Relaxed structures from a DFT study of Mo(NH3)F adsorbed on Mo/N-terminated β-Mo2N(001)

They can include metastable forms and reference structures, such as a clean host or a free molecule. Learned potentials proposed many of the starting structures, and made any amorphous part.

A slab (FH3Mo73N37), relaxed in rev-vdW-DF2 with the first 72 atoms held:
114
Lattice="12.0037 0 0 -3.0009 9.0027 0 0 0 27.5" pbc="T T F"
Mo 1.511 1.5 6
Mo 7.512 1.5 6
Mo -1.49 4.501 6
Mo 4.511 4.501 6
Mo 1.51 7.502 6
Mo 7.512 7.502 6
N 0.01 0 6.094
N 6.012 0 6.094
N 3.011 3.001 6.094
N 9.013 3.001 6.094
N 0.01 6.002 6.094
N 6.012 6.002 6.094
Mo 4.511 1.5 6.189
Mo 10.513 1.5 6.189
Mo 1.511 4.501 6.189
Mo 7.512 4.501 6.189
Mo -1.49 7.502 6.189
Mo 4.511 7.502 6.189
Mo 3.011 0 7.997
Mo 9.013 0 7.997
Mo 0.01 3.001 7.997
Mo 6.012 3.001 7.997
Mo 3.011 6.002 7.997
Mo 9.013 6.002 7.997
N 1.511 1.5 8.091
N 7.512 1.5 8.091
N -1.49 4.501 8.091
N 4.511 4.501 8.091
N 1.51 7.502 8.091
N 7.512 7.502 8.091
Mo 0.01 0 8.185
Mo 6.012 0 8.185
Mo 3.011 3.001 8.185
Mo 9.013 3.001 8.185
Mo 0.01 6.002 8.185
Mo 6.012 6.002 8.185
Mo 4.511 1.5 9.993
Mo 10.513 1.5 9.993
Mo 1.511 4.501 9.993
Mo 7.512 4.501 9.993
Mo -1.49 7.502 9.993
Mo 4.511 7.502 9.993
N 3.011 0 10.088
N 9.013 0 10.088
N 0.01 3.001 10.088
N 6.012 3.001 10.088
N 3.011 6.002 10.088
N 9.013 6.002 10.088
Mo 1.511 1.5 10.182
Mo 7.512 1.5 10.182
Mo -1.49 4.501 10.182
Mo 4.511 4.501 10.182
Mo 1.51 7.502 10.182
Mo 7.512 7.502 10.182
Mo 0.01 0 11.99
Mo 6.012 0 11.99
Mo 3.011 3.001 11.99
Mo 9.013 3.001 11.99
Mo 0.01 6.002 11.99
Mo 6.012 6.002 11.99
N 4.511 1.5 12.084
N 10.513 1.5 12.084
N 1.511 4.501 12.084
N 7.512 4.501 12.084
N -1.49 7.502 12.084
N 4.511 7.502 12.084
Mo 3.011 0 12.178
Mo 9.013 0 12.178
Mo 0.01 3.001 12.178
Mo 6.012 3.001 12.178
Mo 3.011 6.002 12.178
Mo 9.013 6.002 12.178
N -2.978 8.985 14.049
N 5.994 0.019 14.052
N 3.01 2.999 14.054
N 9.013 3 14.057
Mo -1.473 4.474 14.113
N 0.012 5.999 14.051
N 6.004 6.001 14.055
Mo 7.49 7.505 14.127
Mo 1.524 1.489 14.158
Mo 7.516 1.52 14.157
Mo 10.524 1.482 14.238
Mo 4.516 4.511 14.151
Mo -1.439 7.544 14.242
Mo 1.491 7.515 14.159
Mo 4.504 7.529 14.241
Mo 4.473 1.471 14.258
Mo 1.509 4.495 14.254
Mo 7.491 4.483 14.272
Mo 0.013 0.045 16.044
Mo 9.006 0.009 15.985
Mo 0.012 2.993 15.987
Mo 2.971 3.008 16.047
Mo 3.003 5.995 15.982
Mo 0.001 8.991 15.991
Mo 3.037 8.956 16.042
Mo 5.969 2.972 16.064
Mo 8.988 3.033 16.097
Mo 0.058 6.014 16.051
Mo 6.068 5.995 16.102
Mo 9.023 5.989 16.091
N -1.4 4.496 16.24
N 1.529 1.492 16.345
N 7.51 1.454 16.291
N 4.447 4.525 16.277
N 1.514 7.521 16.345
N 7.521 7.594 16.259
Mo 7.565 4.584 17.553
F 6.125 3.118 18.196
N 7.786 4.863 19.766
H 7.546 5.82 20.04
H 8.748 4.684 20.067
H 7.159 4.214 20.255

A slab (FH3Mo73N37), relaxed in rev-vdW-DF2 with the first 72 atoms held:
114
Lattice="12.0037 0 0 -3.0009 9.0027 0 0 0 27.5" pbc="T T F"
Mo 1.511 1.5 6
Mo 7.512 1.5 6
Mo -1.49 4.501 6
Mo 4.511 4.501 6
Mo 1.51 7.502 6
Mo 7.512 7.502 6
N 0.01 0 6.094
N 6.012 0 6.094
N 3.011 3.001 6.094
N 9.013 3.001 6.094
N 0.01 6.002 6.094
N 6.012 6.002 6.094
Mo 4.511 1.5 6.189
Mo 10.513 1.5 6.189
Mo 1.511 4.501 6.189
Mo 7.512 4.501 6.189
Mo -1.49 7.502 6.189
Mo 4.511 7.502 6.189
Mo 3.011 0 7.997
Mo 9.013 0 7.997
Mo 0.01 3.001 7.997
Mo 6.012 3.001 7.997
Mo 3.011 6.002 7.997
Mo 9.013 6.002 7.997
N 1.511 1.5 8.091
N 7.512 1.5 8.091
N -1.49 4.501 8.091
N 4.511 4.501 8.091
N 1.51 7.502 8.091
N 7.512 7.502 8.091
Mo 0.01 0 8.185
Mo 6.012 0 8.185
Mo 3.011 3.001 8.185
Mo 9.013 3.001 8.185
Mo 0.01 6.002 8.185
Mo 6.012 6.002 8.185
Mo 4.511 1.5 9.993
Mo 10.513 1.5 9.993
Mo 1.511 4.501 9.993
Mo 7.512 4.501 9.993
Mo -1.49 7.502 9.993
Mo 4.511 7.502 9.993
N 3.011 0 10.088
N 9.013 0 10.088
N 0.01 3.001 10.088
N 6.012 3.001 10.088
N 3.011 6.002 10.088
N 9.013 6.002 10.088
Mo 1.511 1.5 10.182
Mo 7.512 1.5 10.182
Mo -1.49 4.501 10.182
Mo 4.511 4.501 10.182
Mo 1.51 7.502 10.182
Mo 7.512 7.502 10.182
Mo 0.01 0 11.99
Mo 6.012 0 11.99
Mo 3.011 3.001 11.99
Mo 9.013 3.001 11.99
Mo 0.01 6.002 11.99
Mo 6.012 6.002 11.99
N 4.511 1.5 12.084
N 10.513 1.5 12.084
N 1.511 4.501 12.084
N 7.512 4.501 12.084
N -1.49 7.502 12.084
N 4.511 7.502 12.084
Mo 3.011 0 12.178
Mo 9.013 0 12.178
Mo 0.01 3.001 12.178
Mo 6.012 3.001 12.178
Mo 3.011 6.002 12.178
Mo 9.013 6.002 12.178
N 0.023 5.984 14.049
Mo 1.527 1.474 14.113
N 3.013 2.998 14.051
N 9.005 3 14.056
Mo 10.49 4.505 14.126
N 5.994 6.021 14.052
N -2.991 9.002 14.056
N 3.01 9.001 14.054
Mo 7.517 1.51 14.151
Mo 1.561 4.542 14.242
Mo 4.492 4.513 14.159
Mo 7.506 4.528 14.241
Mo -1.48 7.484 14.238
Mo 1.525 7.491 14.158
Mo 7.516 7.521 14.157
Mo 4.51 1.494 14.254
Mo 10.492 1.482 14.272
Mo 4.473 7.472 14.258
Mo 5.973 0.007 16.047
Mo 6.004 2.994 15.982
Mo 0.013 6.047 16.044
Mo 3.002 5.989 15.991
Mo 6.037 5.954 16.042
Mo 9.007 6.009 15.985
Mo 0.013 8.994 15.986
Mo 11.989 0.033 16.098
Mo 0.019 2.989 16.091
Mo 3.059 3.013 16.051
Mo 9.068 2.994 16.101
Mo 5.968 8.974 16.064
N 1.603 1.495 16.24
N 7.448 1.524 16.277
N 4.516 4.52 16.345
N -1.481 4.591 16.259
N 1.53 7.494 16.345
N 7.51 7.455 16.29
Mo 10.574 1.574 17.552
F 9.123 0.119 18.196
N 10.822 1.824 19.766
H -0.228 1.586 20.055
H 10.641 2.79 20.054
H 10.165 1.205 20.253

A slab (FH3Mo73N37), relaxed in rev-vdW-DF2 with the first 72 atoms held:
114
Lattice="12.0037 0 0 -3.0009 9.0027 0 0 0 27.5" pbc="T T F"
Mo 1.511 1.5 6
Mo 7.512 1.5 6
Mo -1.49 4.501 6
Mo 4.511 4.501 6
Mo 1.51 7.502 6
Mo 7.512 7.502 6
N 0.01 0 6.094
N 6.012 0 6.094
N 3.011 3.001 6.094
N 9.013 3.001 6.094
N 0.01 6.002 6.094
N 6.012 6.002 6.094
Mo 4.511 1.5 6.189
Mo 10.513 1.5 6.189
Mo 1.511 4.501 6.189
Mo 7.512 4.501 6.189
Mo -1.49 7.502 6.189
Mo 4.511 7.502 6.189
Mo 3.011 0 7.997
Mo 9.013 0 7.997
Mo 0.01 3.001 7.997
Mo 6.012 3.001 7.997
Mo 3.011 6.002 7.997
Mo 9.013 6.002 7.997
N 1.511 1.5 8.091
N 7.512 1.5 8.091
N -1.49 4.501 8.091
N 4.511 4.501 8.091
N 1.51 7.502 8.091
N 7.512 7.502 8.091
Mo 0.01 0 8.185
Mo 6.012 0 8.185
Mo 3.011 3.001 8.185
Mo 9.013 3.001 8.185
Mo 0.01 6.002 8.185
Mo 6.012 6.002 8.185
Mo 4.511 1.5 9.993
Mo 10.513 1.5 9.993
Mo 1.511 4.501 9.993
Mo 7.512 4.501 9.993
Mo -1.49 7.502 9.993
Mo 4.511 7.502 9.993
N 3.011 0 10.088
N 9.013 0 10.088
N 0.01 3.001 10.088
N 6.012 3.001 10.088
N 3.011 6.002 10.088
N 9.013 6.002 10.088
Mo 1.511 1.5 10.182
Mo 7.512 1.5 10.182
Mo -1.49 4.501 10.182
Mo 4.511 4.501 10.182
Mo 1.51 7.502 10.182
Mo 7.512 7.502 10.182
Mo 0.01 0 11.99
Mo 6.012 0 11.99
Mo 3.011 3.001 11.99
Mo 9.013 3.001 11.99
Mo 0.01 6.002 11.99
Mo 6.012 6.002 11.99
N 4.511 1.5 12.084
N 10.513 1.5 12.084
N 1.511 4.501 12.084
N 7.512 4.501 12.084
N -1.49 7.502 12.084
N 4.511 7.502 12.084
Mo 3.011 0 12.178
Mo 9.013 0 12.178
Mo 0.01 3.001 12.178
Mo 6.012 3.001 12.178
Mo 3.011 6.002 12.178
Mo 9.013 6.002 12.178
N 2.999 2.999 14.043
N 6.002 6.007 14.042
N 6.002 0.012 14.056
N 9.017 3.007 14.074
Mo 4.462 4.573 14.063
N 0.014 5.999 14.057
N -2.976 8.967 14.062
Mo 4.42 1.412 14.207
Mo 10.514 1.42 14.225
Mo 1.512 1.488 14.156
Mo 7.529 1.524 14.175
Mo 1.544 4.529 14.241
Mo 10.483 4.532 14.161
Mo 1.496 7.526 14.158
Mo 7.49 7.472 14.177
Mo 7.531 4.52 14.293
Mo -1.47 7.5 14.266
Mo 4.5 7.513 14.257
Mo 3.01 0.005 15.997
Mo 9.004 0.036 16.01
Mo 0.038 2.996 15.971
Mo 2.965 2.974 16.038
Mo 5.845 2.96 15.981
Mo 3.002 6.019 15.976
Mo 0.027 0.004 16.059
Mo 6.061 0.007 16.051
Mo 9.298 2.976 16.106
Mo 0.078 6.007 16.053
Mo 6.141 5.953 16.127
Mo 9.028 5.963 16.06
N 4.417 4.547 16.195
N 1.501 1.487 16.341
N 7.544 1.571 16.309
N -1.366 4.562 16.34
N 7.529 7.541 16.31
N 1.526 7.561 16.337
Mo 7.343 3.917 17.448
F 6.385 5.618 18.245
H 6.527 2.277 19.538
N 7.017 3.176 19.545
H 6.429 3.858 20.038
H 7.891 3.061 20.067

A slab (FH3Mo73N37), relaxed in rev-vdW-DF2 with the first 72 atoms held:
114
Lattice="12.0037 0 0 -3.0009 9.0027 0 0 0 27.5" pbc="T T F"
Mo 1.511 1.5 6
Mo 7.512 1.5 6
Mo -1.49 4.501 6
Mo 4.511 4.501 6
Mo 1.51 7.502 6
Mo 7.512 7.502 6
N 0.01 0 6.094
N 6.012 0 6.094
N 3.011 3.001 6.094
N 9.013 3.001 6.094
N 0.01 6.002 6.094
N 6.012 6.002 6.094
Mo 4.511 1.5 6.189
Mo 10.513 1.5 6.189
Mo 1.511 4.501 6.189
Mo 7.512 4.501 6.189
Mo -1.49 7.502 6.189
Mo 4.511 7.502 6.189
Mo 3.011 0 7.997
Mo 9.013 0 7.997
Mo 0.01 3.001 7.997
Mo 6.012 3.001 7.997
Mo 3.011 6.002 7.997
Mo 9.013 6.002 7.997
N 1.511 1.5 8.091
N 7.512 1.5 8.091
N -1.49 4.501 8.091
N 4.511 4.501 8.091
N 1.51 7.502 8.091
N 7.512 7.502 8.091
Mo 0.01 0 8.185
Mo 6.012 0 8.185
Mo 3.011 3.001 8.185
Mo 9.013 3.001 8.185
Mo 0.01 6.002 8.185
Mo 6.012 6.002 8.185
Mo 4.511 1.5 9.993
Mo 10.513 1.5 9.993
Mo 1.511 4.501 9.993
Mo 7.512 4.501 9.993
Mo -1.49 7.502 9.993
Mo 4.511 7.502 9.993
N 3.011 0 10.088
N 9.013 0 10.088
N 0.01 3.001 10.088
N 6.012 3.001 10.088
N 3.011 6.002 10.088
N 9.013 6.002 10.088
Mo 1.511 1.5 10.182
Mo 7.512 1.5 10.182
Mo -1.49 4.501 10.182
Mo 4.511 4.501 10.182
Mo 1.51 7.502 10.182
Mo 7.512 7.502 10.182
Mo 0.01 0 11.99
Mo 6.012 0 11.99
Mo 3.011 3.001 11.99
Mo 9.013 3.001 11.99
Mo 0.01 6.002 11.99
Mo 6.012 6.002 11.99
N 4.511 1.5 12.084
N 10.513 1.5 12.084
N 1.511 4.501 12.084
N 7.512 4.501 12.084
N -1.49 7.502 12.084
N 4.511 7.502 12.084
Mo 3.011 0 12.178
Mo 9.013 0 12.178
Mo 0.01 3.001 12.178
Mo 6.012 3.001 12.178
Mo 3.011 6.002 12.178
Mo 9.013 6.002 12.178
N 0.007 6.009 14.033
N 3.03 8.99 14.047
N 11.997 0.015 14.059
N 2.995 3.005 14.058
N 9.018 3.007 14.064
Mo 4.523 4.47 14.111
N 6.014 5.997 14.052
Mo 1.492 7.506 14.081
Mo 1.509 1.539 14.161
Mo 4.531 1.484 14.235
Mo 7.532 1.488 14.166
Mo -1.467 4.519 14.156
Mo -1.509 7.53 14.24
Mo 7.5 7.508 14.169
Mo 4.58 7.561 14.23
Mo 10.497 1.491 14.264
Mo 1.472 4.493 14.303
Mo 7.512 4.498 14.255
Mo 6.029 0.06 16.044
Mo 6.014 2.996 15.981
Mo 8.985 5.993 15.974
Mo -2.973 8.98 16.049
Mo 0.023 8.996 15.962
Mo 6.008 8.986 15.993
Mo 2.982 2.896 16.114
Mo 0.012 2.994 16.065
Mo 8.981 3.001 16.059
Mo -0.043 5.963 16.116
Mo 3.016 5.98 16.098
Mo 6.056 6.025 16.051
N 4.612 4.484 16.214
N 1.52 7.578 16.195
N 1.496 1.43 16.337
N 10.446 4.491 16.29
N 7.539 1.496 16.354
N 7.524 7.522 16.355
Mo 1.701 4.668 17.514
F 0.078 5.91 18.244
N 2.239 4.86 19.687
H 3.227 5.097 19.808
H 1.667 5.613 20.085
H 2.053 3.999 20.21

A slab (FH3Mo73N37), relaxed in rev-vdW-DF2 with the first 72 atoms held:
114
Lattice="12.0037 0 0 -3.0009 9.0027 0 0 0 27.5" pbc="T T F"
Mo 1.511 1.5 6
Mo 7.512 1.5 6
Mo -1.49 4.501 6
Mo 4.511 4.501 6
Mo 1.51 7.502 6
Mo 7.512 7.502 6
N 0.01 0 6.094
N 6.012 0 6.094
N 3.011 3.001 6.094
N 9.013 3.001 6.094
N 0.01 6.002 6.094
N 6.012 6.002 6.094
Mo 4.511 1.5 6.189
Mo 10.513 1.5 6.189
Mo 1.511 4.501 6.189
Mo 7.512 4.501 6.189
Mo -1.49 7.502 6.189
Mo 4.511 7.502 6.189
Mo 3.011 0 7.997
Mo 9.013 0 7.997
Mo 0.01 3.001 7.997
Mo 6.012 3.001 7.997
Mo 3.011 6.002 7.997
Mo 9.013 6.002 7.997
N 1.511 1.5 8.091
N 7.512 1.5 8.091
N -1.49 4.501 8.091
N 4.511 4.501 8.091
N 1.51 7.502 8.091
N 7.512 7.502 8.091
Mo 0.01 0 8.185
Mo 6.012 0 8.185
Mo 3.011 3.001 8.185
Mo 9.013 3.001 8.185
Mo 0.01 6.002 8.185
Mo 6.012 6.002 8.185
Mo 4.511 1.5 9.993
Mo 10.513 1.5 9.993
Mo 1.511 4.501 9.993
Mo 7.512 4.501 9.993
Mo -1.49 7.502 9.993
Mo 4.511 7.502 9.993
N 3.011 0 10.088
N 9.013 0 10.088
N 0.01 3.001 10.088
N 6.012 3.001 10.088
N 3.011 6.002 10.088
N 9.013 6.002 10.088
Mo 1.511 1.5 10.182
Mo 7.512 1.5 10.182
Mo -1.49 4.501 10.182
Mo 4.511 4.501 10.182
Mo 1.51 7.502 10.182
Mo 7.512 7.502 10.182
Mo 0.01 0 11.99
Mo 6.012 0 11.99
Mo 3.011 3.001 11.99
Mo 9.013 3.001 11.99
Mo 0.01 6.002 11.99
Mo 6.012 6.002 11.99
N 4.511 1.5 12.084
N 10.513 1.5 12.084
N 1.511 4.501 12.084
N 7.512 4.501 12.084
N -1.49 7.502 12.084
N 4.511 7.502 12.084
Mo 3.011 0 12.178
Mo 9.013 0 12.178
Mo 0.01 3.001 12.178
Mo 6.012 3.001 12.178
Mo 3.011 6.002 12.178
Mo 9.013 6.002 12.178
N -0.004 0.021 14.054
N 3.016 2.995 14.058
N 9.009 3.003 14.053
Mo -1.486 4.51 14.138
Mo 4.524 4.475 14.122
N 0.001 6.003 14.054
N 6.014 6.001 14.053
N 3.022 8.983 14.052
Mo 1.521 1.516 14.162
Mo 4.518 1.48 14.247
Mo 7.528 1.487 14.16
Mo 10.473 1.476 14.248
Mo -1.499 7.528 14.246
Mo 1.497 7.487 14.163
Mo 4.565 7.548 14.238
Mo 7.5 7.517 14.161
Mo 1.498 4.496 14.259
Mo 7.51 4.502 14.257
Mo 5.998 0.033 16.045
Mo 9.012 0.001 15.994
Mo 6.027 2.989 15.983
Mo 6.043 6.016 16.049
Mo 8.996 6.016 15.979
Mo -2.982 8.985 16.047
Mo 0.01 9 15.995
Mo 8.982 3.004 16.051
Mo 0.033 3.061 16.058
Mo 2.979 3.056 16.093
Mo 0.024 5.946 16.113
Mo 2.997 5.938 16.071
N 1.513 1.466 16.306
N 7.524 1.481 16.343
N 4.598 4.49 16.252
N 10.431 4.516 16.27
N 7.507 7.528 16.345
N 1.514 7.561 16.299
Mo 1.548 4.655 17.732
H 1.485 1.883 18.591
N 1.566 2.788 19.066
F 1.607 5.389 19.509
H 2.435 2.794 19.612
H 0.79 2.886 19.731
